Relaxed surfaces of O9Mg4Li10 (P42/nmc)

Miller indices refer to the conventional cell with roughly a = 9.7 Å, c = 4.6 Å. A slab's termination, or an adsorbate's site, needn't be the most stable one. Unless it was free, the lattice is the bulk crystal's, which may come from another functional.

A (301) slab (60 Li, 24 Mg and 54 O atoms), relaxed in RPBE:
138
Lattice="9.9497 0 0 0 17.3146 0 0 0 21.6672" pbc="T T F"
Li 0 1.686 7.294
Li 1.737 16.254 7.335
Li 8.213 16.254 7.335
Li 3.405 13.589 7.454
Li 6.544 13.589 7.454
Li 1.736 4.64 7.585
Li 8.214 4.64 7.585
Mg 3.317 2.022 7.708
Mg 6.632 2.022 7.708
Mg 4.975 5.055 7.656
Li 3.478 7.902 7.714
Li 6.472 7.902 7.714
Li 4.975 10.914 7.71
Mg 4.975 16.488 7.801
O 0 5.445 7.95
O 0 17.115 7.929
O 3.278 0.11 7.968
O 6.672 0.11 7.968
O 1.561 2.684 8.007
O 8.388 2.684 8.007
O 4.975 3.051 7.976
O 3.245 5.822 7.99
O 6.705 5.822 7.99
Li 1.315 6.878 7.951
Li 8.635 6.878 7.951
O 4.975 9.012 8.141
O 1.72 14.506 8.112
O 8.229 14.506 8.112
O 1.753 8.624 8.182
O 8.196 8.624 8.182
O 4.975 14.626 8.175
O 0 11.543 8.331
O 3.419 11.902 8.315
O 6.53 11.902 8.315
Mg 0 9.593 8.517
Li 2.993 10.026 8.54
Li 6.957 10.026 8.54
Li 0 3.638 8.612
Mg 1.583 12.526 8.824
Mg 8.367 12.526 8.824
Li 1.372 0.69 8.949
Li 8.578 0.69 8.949
Mg 0 15.225 8.861
Li 4.975 12.818 9.043
Li 3.065 15.081 9.208
Li 6.885 15.081 9.208
Li 0 5.686 9.849
Li 1.794 2.984 9.96
Li 8.155 2.984 9.96
Li 3.527 0.217 10.12
Li 6.423 0.217 10.12
Mg 3.286 5.908 10.051
Mg 6.663 5.908 10.051
Li 1.833 8.504 10.103
Li 8.117 8.504 10.103
Mg 4.975 8.865 10.145
Mg 4.975 3.147 10.185
Li 3.557 11.634 10.494
Li 6.393 11.634 10.494
Li 4.975 14.749 10.493
O 0 3.648 10.722
O 4.975 6.808 10.744
O 0 9.323 10.671
O 1.715 1.02 10.843
O 8.234 1.02 10.843
O 3.26 3.933 10.824
O 6.69 3.933 10.824
O 1.56 6.491 10.785
O 8.39 6.491 10.785
O 3.253 9.69 10.787
O 6.697 9.69 10.787
O 4.975 1.306 10.945
O 1.722 12.579 10.88
O 8.228 12.579 10.88
O 0 15.461 10.923
O 3.415 15.778 10.882
O 6.535 15.778 10.882
O 4.975 12.945 10.996
Li 0 7.52 11.175
Li 1.418 10.634 11.173
Li 8.531 10.634 11.173
Mg 0 1.807 11.482
Li 1.448 4.737 11.547
Li 8.501 4.737 11.547
Mg 0 13.404 11.522
Li 3.142 13.764 11.564
Li 6.808 13.764 11.564
Mg 1.689 16.361 11.616
Mg 8.261 16.361 11.616
Li 3.18 1.97 11.707
Li 6.769 1.97 11.707
Li 4.975 16.583 11.818
Li 1.91 7.187 12.46
Li 8.04 7.187 12.46
Li 0 9.451 12.624
Li 3.603 4.264 12.718
Li 6.346 4.264 12.718
Mg 4.975 7.044 12.806
Mg 3.392 9.742 12.843
Mg 6.558 9.742 12.843
Li 4.975 1.316 13.055
Li 1.982 12.243 13.128
Li 7.968 12.243 13.128
Mg 4.975 12.675 13.151
O 4.975 10.726 13.336
O 1.555 10.367 13.352
O 8.394 10.367 13.352
O 0 7.643 13.493
O 0 13.256 13.526
O 3.222 13.644 13.485
O 6.728 13.644 13.485
O 3.255 7.763 13.555
O 6.695 7.763 13.555
O 0 1.903 13.691
O 3.414 2.269 13.66
O 6.536 2.269 13.66
O 1.697 4.844 13.699
O 8.253 4.844 13.699
O 4.975 5.154 13.738
Li 3.66 15.39 13.716
Li 6.29 15.39 13.716
O 1.73 16.447 13.677
O 8.22 16.447 13.677
O 4.975 16.823 13.717
Mg 0 5.78 13.866
Mg 1.658 2.932 13.959
Mg 8.292 2.932 13.959
Li 0 11.355 13.957
Li 1.497 14.366 13.953
Li 8.453 14.366 13.953
Mg 0 17.213 14.011
Li 3.239 0.314 14.082
Li 6.711 0.314 14.082
Li 1.57 8.679 14.213
Li 8.38 8.679 14.213
Li 3.238 6.014 14.332
Li 6.712 6.014 14.332
Li 4.975 3.267 14.373

A (301) slab with H added as an adsorbate (1 H, 60 Li, 24 Mg and 54 O atoms, net moment 1 μB), relaxed in RPBE with the first 78 atoms held:
139
Lattice="9.9497 0 0 0 17.3146 0 0 0 21.6672" pbc="T T F"
Li 0 1.686 6.044
Li 1.737 16.254 6.085
Li 8.213 16.254 6.085
Li 3.405 13.589 6.204
Li 6.544 13.589 6.204
Li 1.736 4.64 6.335
Li 8.214 4.64 6.335
Mg 4.975 5.055 6.406
Mg 3.317 2.022 6.458
Mg 6.632 2.022 6.458
Li 3.478 7.902 6.464
Li 6.472 7.902 6.464
Li 4.975 10.914 6.46
Mg 4.975 16.488 6.551
O 3.278 0.11 6.718
O 6.672 0.11 6.718
O 4.975 3.051 6.726
O 0 5.445 6.7
O 3.245 5.822 6.74
O 6.705 5.822 6.74
Li 1.315 6.878 6.701
Li 8.635 6.878 6.701
O 0 17.115 6.679
O 1.561 2.684 6.757
O 8.388 2.684 6.757
O 1.753 8.624 6.932
O 8.196 8.624 6.932
O 4.975 9.012 6.891
O 1.72 14.506 6.862
O 8.229 14.506 6.862
O 4.975 14.626 6.925
O 0 11.543 7.081
O 3.419 11.902 7.065
O 6.53 11.902 7.065
Mg 0 9.593 7.267
Li 2.993 10.026 7.29
Li 6.957 10.026 7.29
Li 0 3.638 7.362
Mg 1.583 12.526 7.574
Mg 8.367 12.526 7.574
Mg 0 15.225 7.611
Li 1.372 0.69 7.699
Li 8.578 0.69 7.699
Li 4.975 12.818 7.793
Li 3.065 15.081 7.958
Li 6.885 15.081 7.958
Li 0 5.686 8.599
Li 1.794 2.984 8.71
Li 8.155 2.984 8.71
Mg 3.286 5.908 8.801
Mg 6.663 5.908 8.801
Li 3.527 0.217 8.87
Li 6.423 0.217 8.87
Mg 4.975 3.147 8.935
Li 1.833 8.504 8.853
Li 8.117 8.504 8.853
Mg 4.975 8.865 8.895
Li 3.557 11.634 9.244
Li 6.393 11.634 9.244
Li 4.975 14.749 9.243
O 0 9.323 9.421
O 0 3.648 9.472
O 1.56 6.491 9.535
O 8.39 6.491 9.535
O 4.975 6.808 9.494
O 3.253 9.69 9.537
O 6.697 9.69 9.537
O 1.715 1.02 9.593
O 8.234 1.02 9.593
O 3.26 3.933 9.574
O 6.69 3.933 9.574
O 1.722 12.579 9.63
O 8.228 12.579 9.63
O 3.415 15.778 9.632
O 6.535 15.778 9.632
O 4.975 1.306 9.695
O 4.975 12.945 9.746
O 0 15.461 9.673
Li 1.372 10.655 9.889
Li 8.578 10.655 9.889
Li 0 7.496 9.956
Mg 0 1.838 10.272
Li 1.423 4.711 10.31
Li 8.527 4.711 10.31
Mg 0 13.436 10.259
Li 3.082 13.817 10.295
Li 6.868 13.817 10.295
Mg 1.68 16.407 10.367
Mg 8.27 16.407 10.368
Li 3.14 1.995 10.49
Li 6.809 1.995 10.49
Li 4.975 16.635 10.567
Li 1.874 6.888 11.343
Li 8.075 6.888 11.343
Li 0 9.399 11.389
Li 3.563 4.224 11.5
Li 6.386 4.224 11.5
Mg 4.975 6.965 11.542
Mg 3.276 9.612 11.523
Mg 6.674 9.612 11.523
Li 4.975 1.36 11.829
Mg 4.975 12.823 11.82
Li 1.93 12.26 11.86
Li 8.02 12.261 11.86
O 1.559 10.349 12.13
O 8.391 10.349 12.13
O 4.975 10.681 12.181
O 3.219 13.639 12.225
O 6.731 13.638 12.225
O 1.743 4.919 12.348
O 8.207 4.919 12.348
O 0 7.578 12.338
O 3.266 7.75 12.297
O 6.683 7.75 12.298
O 0 13.226 12.26
O 0 1.926 12.358
O 3.38 2.309 12.438
O 6.57 2.309 12.438
O 1.715 16.429 12.426
O 8.234 16.429 12.426
O 4.975 5.15 12.511
Li 3.623 15.441 12.455
Li 6.325 15.44 12.458
O 4.975 16.841 12.467
Li 0 11.327 12.734
Li 1.474 14.402 12.7
Li 8.476 14.402 12.699
Mg 0 5.702 12.84
Mg 0 17.274 12.787
Li 3.214 0.368 12.858
Li 6.735 0.367 12.857
Mg 1.617 3.008 12.88
Mg 8.332 3.008 12.88
Li 1.536 8.598 12.983
Li 8.413 8.599 12.983
Li 3.276 5.975 13.134
Li 6.673 5.975 13.134
H 4.974 10.583 13.148
Li 4.975 3.275 13.167

A (301) slab with H added as an adsorbate (1 H, 60 Li, 24 Mg and 54 O atoms, net moment 1 μB), relaxed in RPBE with the first 78 atoms held:
139
Lattice="9.9497 0 0 0 17.3146 0 0 0 21.6672" pbc="T T F"
Li 0 1.686 6.044
Li 1.737 16.254 6.085
Li 8.213 16.254 6.085
Li 3.405 13.589 6.204
Li 6.544 13.589 6.204
Li 1.736 4.64 6.335
Li 8.214 4.64 6.335
Mg 4.975 5.055 6.406
Mg 3.317 2.022 6.458
Mg 6.632 2.022 6.458
Li 3.478 7.902 6.464
Li 6.472 7.902 6.464
Li 4.975 10.914 6.46
Mg 4.975 16.488 6.551
O 3.278 0.11 6.718
O 6.672 0.11 6.718
O 4.975 3.051 6.726
O 0 5.445 6.7
O 3.245 5.822 6.74
O 6.705 5.822 6.74
Li 1.315 6.878 6.701
Li 8.635 6.878 6.701
O 0 17.115 6.679
O 1.561 2.684 6.757
O 8.388 2.684 6.757
O 1.753 8.624 6.932
O 8.196 8.624 6.932
O 4.975 9.012 6.891
O 1.72 14.506 6.862
O 8.229 14.506 6.862
O 4.975 14.626 6.925
O 0 11.543 7.081
O 3.419 11.902 7.065
O 6.53 11.902 7.065
Mg 0 9.593 7.267
Li 2.993 10.026 7.29
Li 6.957 10.026 7.29
Li 0 3.638 7.362
Mg 1.583 12.526 7.574
Mg 8.367 12.526 7.574
Mg 0 15.225 7.611
Li 1.372 0.69 7.699
Li 8.578 0.69 7.699
Li 4.975 12.818 7.793
Li 3.065 15.081 7.958
Li 6.885 15.081 7.958
Li 0 5.686 8.599
Li 1.794 2.984 8.71
Li 8.155 2.984 8.71
Mg 3.286 5.908 8.801
Mg 6.663 5.908 8.801
Li 3.527 0.217 8.87
Li 6.423 0.217 8.87
Mg 4.975 3.147 8.935
Li 1.833 8.504 8.853
Li 8.117 8.504 8.853
Mg 4.975 8.865 8.895
Li 3.557 11.634 9.244
Li 6.393 11.634 9.244
Li 4.975 14.749 9.243
O 0 9.323 9.421
O 0 3.648 9.472
O 1.56 6.491 9.535
O 8.39 6.491 9.535
O 4.975 6.808 9.494
O 3.253 9.69 9.537
O 6.697 9.69 9.537
O 1.715 1.02 9.593
O 8.234 1.02 9.593
O 3.26 3.933 9.574
O 6.69 3.933 9.574
O 1.722 12.579 9.63
O 8.228 12.579 9.63
O 3.415 15.778 9.632
O 6.535 15.778 9.632
O 4.975 1.306 9.695
O 4.975 12.945 9.746
O 0 15.461 9.673
Li 1.371 10.656 9.894
Li 8.578 10.657 9.894
Li 0 7.496 9.954
Mg 0 1.839 10.272
Li 1.422 4.71 10.31
Li 8.528 4.71 10.31
Mg 0 13.433 10.265
Li 3.079 13.816 10.302
Li 6.87 13.817 10.303
Mg 1.679 16.409 10.367
Mg 8.27 16.409 10.368
Li 3.139 1.996 10.489
Li 6.811 1.996 10.489
Li 4.976 16.636 10.569
H 4.973 10.902 10.843
Li 1.869 6.877 11.35
Li 8.081 6.878 11.35
Li -0.001 9.395 11.398
Li 3.563 4.224 11.5
Li 6.386 4.224 11.5
Mg 4.975 6.962 11.546
Mg 3.254 9.588 11.547
Mg 6.696 9.587 11.547
Li 4.975 1.365 11.825
O 4.975 10.737 11.813
Li 1.937 12.258 11.883
Li 8.012 12.257 11.884
Mg 4.975 12.879 11.891
O 1.551 10.343 12.143
O 8.399 10.342 12.143
O 3.208 13.664 12.238
O 6.741 13.664 12.239
O 1.742 4.917 12.346
O 8.208 4.917 12.347
O 0 7.571 12.349
O 3.261 7.735 12.304
O 6.688 7.735 12.304
O 0 13.227 12.266
O 0 1.931 12.357
O 3.38 2.313 12.437
O 6.57 2.312 12.437
O 1.715 16.439 12.427
O 8.235 16.44 12.428
O 4.975 5.146 12.511
Li 3.608 15.467 12.458
Li 6.338 15.465 12.467
O 4.974 16.85 12.468
Li 0 11.325 12.745
Li 1.467 14.411 12.707
Li 8.483 14.412 12.705
Mg 0 5.696 12.848
Mg 0 17.282 12.789
Li 3.214 0.382 12.861
Li 6.735 0.381 12.86
Mg 1.617 3.01 12.881
Mg 8.332 3.01 12.881
Li 1.525 8.589 13.006
Li 8.424 8.589 13.007
Li 3.277 5.969 13.139
Li 6.672 5.969 13.139
Li 4.975 3.276 13.167
